Relaxed structures: Si0.8125Ge0.1875/Ge on Si0.75Ge0.25(001)

Each layer is strained to the substrate's lattice, and an alloy is one quasirandom cell.

A superlattice of the two layers (Ge57Si39), relaxed in r2SCAN:
96
Lattice="7.7584 0 0 0 7.7584 0 0 0 33.6756" pbc="T T T"
Si 3.898 3.884 0.685
Si 7.74 3.883 0.686
Si 0.029 7.756 0.686
Si 3.849 7.755 0.685
Si 5.817 3.903 2.036
Ge 5.817 7.734 2.034
Si 1.941 0 2.062
Ge 1.942 3.879 2.062
Si 1.941 1.916 3.438
Ge 5.818 1.965 3.437
Si 1.941 5.842 3.436
Si 5.818 5.795 3.426
Si 0.025 1.939 4.799
Si 3.855 1.939 4.808
Si 3.884 5.818 4.779
Si 7.754 5.818 4.77
Si 0.004 3.886 6.126
Si 3.877 3.887 6.141
Si 3.884 7.75 6.142
Si 7.754 7.75 6.126
Si 5.828 -0.001 7.487
Si 1.932 3.908 7.47
Si 5.828 3.88 7.487
Si 1.932 7.73 7.47
Ge 1.914 1.943 8.833
Si 5.844 1.936 8.835
Si 1.914 5.815 8.832
Si 5.844 5.822 8.833
Ge 3.906 1.94 10.235
Si 7.734 1.94 10.23
Si 0.003 5.819 10.203
Ge 3.876 5.819 10.204
Si 3.903 3.889 11.606
Si 7.734 3.887 11.562
Si 0.023 7.751 11.562
Si 3.855 7.75 11.605
Si 5.828 3.91 12.943
Ge 5.827 7.726 12.942
Ge 1.931 3.88 12.956
Si 1.93 7.757 12.956
Si 1.934 1.915 14.331
Ge 5.824 1.965 14.333
Si 1.933 5.842 14.331
Si 5.825 5.795 14.341
Si 0.025 1.939 15.697
Si 3.853 1.939 15.687
Si 0.003 5.818 15.678
Si 3.876 5.818 15.667
Ge 0.011 3.882 17.074
Ge 3.868 3.882 17.067
Ge 0 7.754 17.074
Ge 3.879 7.754 17.067
Ge 5.817 0 18.52
Ge 1.941 3.884 18.53
Ge 5.817 3.879 18.512
Ge 1.941 7.753 18.522
Ge 1.94 1.938 19.963
Ge 5.818 1.941 19.962
Ge 1.94 5.82 19.972
Ge 5.818 5.817 19.962
Ge 0 1.94 21.407
Ge 3.879 1.94 21.409
Ge 3.881 5.819 21.411
Ge 7.756 5.819 21.41
Ge 3.88 0 22.855
Ge 7.757 0 22.854
Ge -0.001 3.879 22.854
Ge 3.88 3.879 22.855
Ge 1.939 0 24.298
Ge 5.819 0.001 24.3
Ge 1.939 3.879 24.299
Ge 5.819 3.879 24.3
Ge 1.939 1.94 25.744
Ge 5.819 1.939 25.744
Ge 1.939 5.819 25.744
Ge 5.819 5.819 25.744
Ge -0.001 1.94 27.189
Ge 3.88 1.94 27.189
Ge 0 5.819 27.189
Ge 3.879 5.819 27.189
Ge 0.001 0.001 28.634
Ge 3.878 0.001 28.634
Ge 3.881 3.879 28.634
Ge 7.756 3.879 28.634
Ge 1.94 0.002 30.082
Ge 5.819 0.001 30.077
Ge 1.94 3.878 30.074
Ge 5.819 3.879 30.085
Ge 1.941 1.946 31.527
Ge 5.818 1.935 31.528
Ge 1.941 5.814 31.517
Ge 5.818 5.825 31.527
Ge 0.001 1.94 32.978
Ge 3.879 1.94 32.978
Ge 0.006 5.819 32.971
Ge 3.873 5.819 32.971
